Relaxed point defects in V2N (P-31m)

Each is one defect in a periodic cell, named by the atoms that it adds and removes. Nearby atoms may have rearranged, and its site needn't be the most stable one. Unless it was free, the lattice is the bulk crystal's, which may come from another functional.

Pt in place of one V atom (N24PtV47), relaxed in r2SCAN:
72
Lattice="-9.748 0 0 4.874 -8.442 0 -2.437 4.221 9.0376" pbc="T T T"
N -7.312 -4.217 0.014
N -2.437 -4.225 0.013
N -4.888 0.002 0.023
Pt -8.002 0 0.86
V 4.049 -7.035 1.091
V -3.234 -5.671 1.114
V 1.627 -5.637 1.116
V -5.652 -4.238 1.106
V -0.776 -4.203 1.103
V -8.108 -2.769 1.114
V -3.245 -2.806 1.116
V -0.824 -1.409 1.093
V -3.249 0 1.101
V -0.834 -7.016 1.158
V -5.706 -1.424 1.159
N 2.442 -7.04 2.248
N -2.432 -1.402 2.248
N -4.859 -5.657 2.255
N 0.023 -5.608 2.263
N -4.851 -2.834 2.262
N 0.016 -2.784 2.257
N -2.387 -6.911 2.386
N -7.26 -1.531 2.387
V -6.476 -5.657 3.406
V -4.063 -4.24 3.403
V 0.814 -4.202 3.403
V -1.6 -2.784 3.407
V -8.881 -1.429 3.445
V -4.04 -1.421 3.408
V -6.5 0.001 3.37
V -1.628 0 3.396
V -8.883 1.431 3.442
V -4.039 1.419 3.411
V -1.54 -5.585 3.468
V -6.417 -2.858 3.467
N -2.441 -4.197 4.531
N 2.435 -4.246 4.535
N -9.744 0.003 4.52
N -4.881 -0.003 4.51
V 1.596 -5.652 5.625
V -3.27 -5.631 5.634
V -0.812 -4.211 5.639
V -3.271 -2.79 5.63
V 1.597 -2.812 5.63
V -5.712 -1.429 5.617
V -0.836 -1.408 5.624
V -3.249 0.003 5.631
V -5.722 1.417 5.611
V -0.828 1.419 5.63
V -5.686 -4.233 5.65
V -8.125 -0.003 5.659
N -4.888 -2.802 6.775
N -0.03 -2.793 6.766
N -7.329 -1.406 6.776
N -2.447 -1.396 6.777
N -7.32 1.403 6.782
N -2.456 1.399 6.772
N -9.759 2.798 6.783
N -4.907 2.797 6.759
V -3.972 -4.218 7.838
V 0.697 -4.223 7.89
V -6.533 -2.81 7.9
V -1.64 -2.778 7.939
V -4.072 -1.408 7.92
V 0.803 -1.421 7.926
V -6.523 -0.005 7.943
V -1.647 0.005 7.94
V -8.943 1.41 7.924
V -4.073 1.419 7.92
V -6.513 2.78 7.94
V -1.661 2.806 7.902
N 2.302 -4.222 8.955

Pt in place of one N atom (N23PtV48), relaxed in r2SCAN:
72
Lattice="-9.748 0 0 4.874 -8.442 0 -2.437 4.221 9.0376" pbc="T T T"
V -5.991 -6.499 0.957
V -1.114 -1.935 0.963
Pt -9.747 0.005 0.991
V -7.51 0.001 0.964
V -0.695 -7.007 1.103
V -3.287 -5.696 1.102
V 1.547 -5.539 1.1
V -0.842 -4.332 1.103
V -5.717 -4.105 1.1
V -3.326 -2.898 1.103
V -8.16 -2.742 1.102
V -5.569 -1.432 1.103
V -3.164 0.002 1.102
N -2.379 -7.016 2.278
N 2.399 -6.993 2.278
N -4.884 -5.57 2.278
N 0.005 -5.626 2.339
N -0.008 -2.868 2.279
N -4.871 -2.813 2.339
N -7.254 -1.423 2.28
N -2.475 -1.444 2.278
V -1.611 -5.658 3.427
V -6.498 -5.62 3.421
V -4.09 -4.227 3.431
V 0.782 -4.212 3.432
V -6.484 -2.779 3.432
V -1.627 -2.821 3.417
V -8.925 -1.417 3.368
V -4.036 -1.429 3.427
V -6.485 0.002 3.417
V -1.637 0.001 3.365
V -8.924 1.422 3.365
V -4.035 1.433 3.431
N -7.314 -4.208 4.527
N -2.436 -4.231 4.527
N -9.747 0.007 4.489
N -4.859 -0.002 4.527
V -3.254 -5.651 5.621
V 1.618 -5.638 5.625
V -5.668 -4.217 5.625
V -0.791 -4.222 5.625
V -8.13 -2.794 5.624
V -3.251 -2.795 5.623
V -5.689 -1.422 5.625
V -0.823 -1.42 5.588
V -8.099 0.007 5.588
V -3.22 -0.003 5.62
V -10.568 1.428 5.591
V -5.695 1.422 5.623
N -4.873 -2.823 6.763
N 0.009 -2.805 6.751
N -7.316 -1.406 6.751
N -2.427 -1.407 6.766
N -7.309 1.403 6.767
N -2.435 1.419 6.752
N -9.752 2.823 6.752
N -4.86 2.813 6.763
V -3.963 -4.222 7.858
V 0.787 -4.216 7.905
V -6.484 -2.787 7.905
V -1.573 -2.768 7.926
V -4.041 -1.467 7.928
V -8.982 -1.318 7.851
V -6.558 -0.018 7.926
V -1.683 0.02 7.922
V -4.103 1.325 7.857
V -8.917 1.472 7.922
V -11.354 2.789 7.906
V -6.45 2.77 7.928
N -2.346 -4.22 9.02
N -4.914 -0.074 9.02
N -9.789 0.079 9.017
